Relaxed surfaces of Cu5Ge2 (Cmcm)

Miller indices refer to the conventional cell with roughly a = 3.7 Å, b = 27.8 Å, c = 3.7 Å. A slab's termination, or an adsorbate's site, needn't be the most stable one. Unless it was free, the lattice is the bulk crystal's, which may come from another functional.

A (261) slab (70 Cu and 28 Ge atoms), relaxed in r2SCAN with the first 36 atoms held:
98
Lattice="8.2383 0 0 -2.4802 14.5149 0 0 0 24.8229" pbc="T T F"
Cu 0.845 2.334 10.472
Cu 7.437 0.391 10.645
Cu -0.809 12.354 10.597
Cu 5.783 10.413 10.77
Cu 4.137 8.491 10.951
Cu 4.964 3.997 11.076
Cu 2.491 6.55 11.124
Cu 3.318 2.055 11.249
Ge 1.672 0.107 11.42
Ge 1.664 12.06 11.368
Cu 0.018 10.14 11.549
Cu 6.61 8.2 11.723
Ge 7.437 3.719 11.852
Ge 4.964 6.281 11.904
Cu 5.791 1.771 12.023
Cu 4.137 11.791 12.148
Cu 1.664 14.344 12.196
Cu 2.491 9.85 12.321
Cu 0.845 7.928 12.502
Cu 1.672 3.435 12.627
Cu -0.801 5.987 12.675
Cu 0.025 1.492 12.8
Ge -1.628 11.497 12.919
Ge 4.137 14.06 12.971
Cu 4.964 9.578 13.1
Cu 3.318 7.638 13.274
Ge 4.144 3.156 13.403
Ge 1.672 5.718 13.455
Cu 2.498 1.209 13.574
Cu 0.845 11.228 13.699
Cu -1.628 13.781 13.747
Cu -0.801 9.287 13.872
Cu 5.791 7.366 14.053
Cu 6.617 2.872 14.178
Cu 4.144 5.425 14.226
Cu 4.971 0.93 14.351
Cu 0.516 10.853 6.959
Ge -1.239 9.276 7.066
Cu -0.469 3.978 7.844
Cu 0.897 8.394 7.843
Cu 2.679 10.103 7.816
Cu 4.386 11.832 7.766
Ge 1.012 5.873 7.976
Ge 0.313 13.058 7.959
Ge 0.199 1.655 8.055
Ge 5.637 4.759 8.243
Cu 6.667 0.012 8.348
Cu 1.815 3.471 8.313
Cu -1.519 11.365 8.418
Cu 3.405 5.451 8.538
Ge 3.278 7.857 8.495
Cu 5.051 9.5 8.476
Cu -1.723 13.901 8.719
Cu 2.515 1.056 8.935
Cu 4.138 2.973 8.938
Cu 2.465 12.826 8.902
Cu 5.506 7.131 9.274
Cu 0.858 10.93 9.327
Cu -0.903 9.046 9.486
Cu 6.595 2.612 9.605
Ge 4.843 0.738 9.742
Ge 4.92 12.594 9.943
Cu 3.349 10.706 10.07
Ge 0.168 6.981 10.172
Cu 1.723 8.807 10.237
Cu 6.794 5.329 10.274
Ge 2.514 4.267 10.499
Ge 0.822 13.512 14.324
Cu 4.78 12.45 14.549
Cu 1.612 8.971 14.586
Ge 3.168 10.797 14.651
Cu -0.013 7.073 14.753
Ge 6.655 5.184 14.88
Ge 0.973 2.526 15.081
Cu 7.459 0.651 15.218
Cu 4.239 8.732 15.337
Cu 2.478 6.848 15.496
Cu 6.068 10.647 15.549
Cu 1.678 0.291 15.885
Cu 3.301 2.207 15.888
Cu 0.871 4.952 15.92
Cu 5.059 3.877 16.104
Cu 6.524 8.279 16.347
Ge 0.058 9.921 16.327
Cu -0.069 12.327 16.285
Cu 4.855 6.413 16.405
Cu 7.387 3.252 16.475
Cu 1.521 14.307 16.509
Ge 5.937 13.019 16.58
Ge 5.617 1.608 16.768
Ge 2.324 11.905 16.846
Ge 3.023 4.72 16.864
Cu 0.657 7.676 17.007
Cu 2.439 9.385 16.98
Cu 3.805 13.8 16.978
Cu 7.188 5.947 17.057
Ge 4.574 8.502 17.756
Cu 2.82 6.925 17.863

A (110) slab (30 Cu and 12 Ge atoms), relaxed in r2SCAN with the first 16 atoms held:
42
Lattice="3.6827 0 0 0 13.7692 0 0 0 24.8755" pbc="T T F"
Cu 2.762 9.255 10.491
Cu 0.921 7.504 10.727
Ge 2.762 5.748 10.965
Cu 2.762 3.356 11.288
Cu 0.921 1.607 11.525
Cu 2.762 13.647 11.759
Cu 0.921 11.897 11.996
Ge 0.921 9.506 12.319
Cu 2.762 7.749 12.557
Cu 0.921 5.998 12.793
Ge 0.921 3.591 13.119
Cu 2.762 1.864 13.352
Cu 0.921 0.115 13.589
Ge 2.762 12.157 13.823
Cu 2.762 9.75 14.148
Cu 0.921 7.999 14.385
Ge 2.762 5.287 7.286
Cu 0.921 6.899 7.253
Cu 2.762 2.938 7.795
Cu 0.921 1.114 8.02
Cu 2.762 13.19 8.257
Cu 0.921 11.398 8.498
Ge 0.921 9 8.604
Cu 2.762 7.301 8.88
Cu 0.921 5.484 9.227
Ge 0.921 3.115 9.449
Cu 2.762 1.382 9.74
Cu 0.921 13.392 9.991
Ge 2.762 11.63 10.159
Ge 2.762 6.224 14.565
Cu 2.762 3.88 14.983
Cu 0.921 2.133 15.135
Cu 2.762 0.4 15.362
Cu 0.921 12.487 15.745
Cu 0.921 6.265 16.236
Cu 2.762 8.088 16.189
Ge 0.921 9.603 16.278
Cu 2.762 11.03 16.344
Cu 2.762 2.361 16.949
Ge 0.921 3.955 16.897
Cu 0.921 0.791 17.211
Ge 2.762 13.089 17.639

A (101) slab (80 Cu and 32 Ge atoms), relaxed in r2SCAN with the first 42 atoms held:
112
Lattice="5.2138 0 0 0 27.29 0 0 0 24.5676" pbc="T T F"
Ge 1.951 2.625 10.98
Cu 4.558 2.638 10.98
Cu 1.951 5.054 10.98
Ge 4.558 5.051 10.98
Ge 1.951 8.594 10.98
Cu 4.558 8.591 10.98
Cu 1.951 11.007 10.98
Ge 4.558 11.02 10.98
Cu 1.951 14.517 10.98
Cu 4.558 14.527 10.98
Cu 1.951 20.469 10.98
Cu 4.558 20.466 10.98
Cu 1.951 26.408 10.98
Cu 4.558 26.417 10.98
Cu 0.645 0.872 12.284
Cu 3.251 0.882 12.284
Cu 0.645 6.824 12.284
Cu 3.251 6.821 12.284
Cu 0.645 12.763 12.284
Cu 3.251 12.773 12.284
Ge 0.645 16.27 12.284
Cu 3.251 16.283 12.284
Cu 0.645 18.699 12.284
Ge 3.251 18.696 12.284
Ge 0.645 22.239 12.284
Cu 3.251 22.236 12.284
Cu 0.645 24.652 12.284
Ge 3.251 24.665 12.284
Cu 1.945 2.638 13.587
Ge 4.552 2.625 13.587
Ge 1.945 5.051 13.587
Cu 4.552 5.054 13.587
Cu 1.945 8.591 13.587
Ge 4.552 8.594 13.587
Ge 1.945 11.02 13.587
Cu 4.552 11.007 13.587
Cu 1.945 14.527 13.587
Cu 4.552 14.517 13.587
Cu 1.945 20.466 13.587
Cu 4.552 20.469 13.587
Cu 1.945 26.417 13.587
Cu 4.552 26.408 13.587
Cu 4.71 6.743 7.638
Cu 2.103 6.902 7.638
Ge 0.94 4.838 8.071
Ge 3.547 8.807 8.071
Ge 4.579 2.512 8.302
Ge 1.972 11.133 8.302
Cu 1.974 2.676 8.404
Cu 4.581 10.969 8.404
Cu 1.924 14.409 8.486
Cu 4.575 14.424 8.51
Cu 1.968 26.511 8.51
Cu 4.531 26.526 8.486
Cu 3.458 4.709 8.59
Cu 0.852 8.936 8.59
Cu 3.344 20.322 8.885
Cu 0.737 20.613 8.885
Ge 4.862 18.506 9.325
Ge 2.255 22.429 9.325
Ge 3.247 16.201 9.435
Ge 0.64 24.734 9.435
Cu 0.639 16.302 9.606
Cu 3.246 24.633 9.606
Cu 0.657 0.949 9.665
Cu 3.247 0.914 9.685
Cu 0.64 12.731 9.685
Cu 3.264 12.696 9.665
Cu 0.693 6.764 9.759
Cu 3.3 6.881 9.759
Cu 2.124 18.298 9.934
Cu 4.731 22.637 9.934
Cu 0.737 0.868 14.847
Cu 3.346 0.903 14.838
Cu 0.739 12.742 14.838
Cu 3.344 12.777 14.847
Cu 0.786 16.387 14.815
Ge 3.374 16.373 14.794
Cu 3.393 24.548 14.815
Ge 0.767 24.562 14.794
Ge 0.588 18.79 14.929
Ge 3.195 22.145 14.929
Cu 3.187 18.786 15.042
Cu 0.58 22.149 15.042
Cu 2.92 6.79 15.067
Cu 0.313 6.855 15.067
Cu 1.39 4.779 15.961
Cu 3.996 8.866 15.961
Cu 4.84 14.601 16.118
Cu 2.233 26.334 16.118
Cu 4.912 2.744 16.222
Ge 4.078 5.01 16.161
Ge 1.471 8.635 16.161
Cu 2.305 10.901 16.222
Cu 2.26 14.619 16.163
Cu 4.867 26.316 16.163
Ge 2.274 2.606 16.409
Ge 4.881 11.039 16.409
Cu 1.689 20.417 16.479
Cu 4.296 20.518 16.479
Cu 0.964 0.781 17.286
Cu 3.629 0.803 17.259
Cu 1.022 12.842 17.259
Cu 3.571 12.864 17.286
Cu 3.682 16.475 17.305
Cu 1.075 24.46 17.305
Ge 1.046 16.231 17.406
Cu 0.197 18.465 17.386
Cu 2.804 22.47 17.386
Ge 3.653 24.704 17.406
Ge 2.893 18.72 17.663
Ge 0.286 22.215 17.663

A (1 13 1) slab (70 Cu and 28 Ge atoms), relaxed in r2SCAN with the first 34 atoms held:
98
Lattice="5.2138 0 0 -1.3406 21.7557 0 0 0 25.607" pbc="T T F"
Cu 0.662 13.009 10.89
Cu 3.269 13.016 10.898
Cu 0.679 3.192 11.167
Cu 3.286 3.193 11.169
Cu -0.645 15.125 11.439
Cu 1.962 15.131 11.447
Ge 1.979 5.319 11.731
Cu 4.586 5.317 11.728
Ge 1.974 8.871 11.985
Cu 4.581 8.863 11.975
Cu 0.656 17.248 11.997
Ge 3.263 17.24 11.987
Cu 0.65 20.793 12.244
Ge 3.257 20.792 12.241
Cu 0.667 10.985 12.533
Cu 3.274 10.979 12.525
Cu 0.685 1.163 12.804
Cu 3.291 1.161 12.803
Cu -0.639 13.101 13.082
Cu 1.968 13.095 13.074
Cu 1.985 3.286 13.363
Ge 4.592 3.288 13.366
Cu 1.979 6.832 13.61
Ge 4.586 6.84 13.62
Ge 0.662 15.209 13.622
Cu 3.269 15.217 13.632
Ge 0.656 18.761 13.876
Cu 3.263 18.763 13.879
Cu 0.673 8.949 14.16
Cu 3.28 8.955 14.168
Cu -0.65 20.887 14.438
Cu 1.957 20.888 14.439
Cu -0.633 11.064 14.709
Cu 1.974 11.07 14.717
Ge -0.661 15.139 7.121
Cu 1.95 15 7.228
Ge 1.962 5.255 7.331
Cu 4.564 5.144 7.474
Cu 0.668 17.1 7.674
Cu 3.229 17.105 7.679
Cu 0.641 7.256 7.914
Cu 3.269 7.258 7.906
Cu -0.648 19.143 8.21
Cu 1.938 19.155 8.217
Ge 1.955 9.259 8.388
Cu 4.552 9.316 8.536
Ge 1.965 12.885 8.687
Cu -0.643 13.012 8.694
Ge 3.25 21.154 8.708
Cu 0.635 21.221 8.818
Ge 4.581 3.03 8.926
Cu 1.984 3.227 8.944
Cu 0.654 15.039 9.326
Cu 3.26 15.033 9.315
Cu 0.664 5.24 9.589
Cu 3.276 5.255 9.596
Cu -0.651 17.137 9.816
Cu 1.957 17.158 9.828
Cu 1.953 7.341 10.123
Ge 4.568 7.362 10.105
Ge -0.64 10.94 10.306
Cu 1.975 10.852 10.255
Cu 3.269 19.249 10.416
Ge 0.647 19.261 10.388
Cu 4.599 1.039 10.537
Ge 1.99 1.124 10.544
Ge 1.986 1.201 15.063
Cu 4.591 1.285 15.07
Ge 1.989 4.819 15.219
Cu 4.58 4.831 15.191
Ge 3.276 13.14 15.301
Cu 0.66 13.228 15.352
Cu 0.682 16.739 15.484
Ge 3.281 16.718 15.502
Cu 0.678 6.922 15.779
Cu 3.287 6.943 15.791
Cu -0.64 18.825 16.011
Cu 1.972 18.84 16.018
Cu 1.981 9.041 16.281
Cu 4.589 9.047 16.292
Cu 0.652 20.853 16.663
Ge 3.269 21.05 16.681
Cu 2.001 2.859 16.788
Ge 4.6 2.926 16.899
Cu 3.279 11.067 16.913
Ge 0.671 11.195 16.92
Cu 3.297 14.764 17.071
Ge 0.68 14.821 17.219
Cu 0.697 4.925 17.39
Cu 3.284 4.937 17.397
Cu -0.633 16.821 17.701
Cu 1.994 16.824 17.693
Cu 1.968 6.98 17.933
Cu 4.62 6.975 17.928
Cu 3.286 18.936 18.133
Ge 0.674 18.825 18.276
Cu 0.686 9.08 18.379
Ge 3.297 8.941 18.486
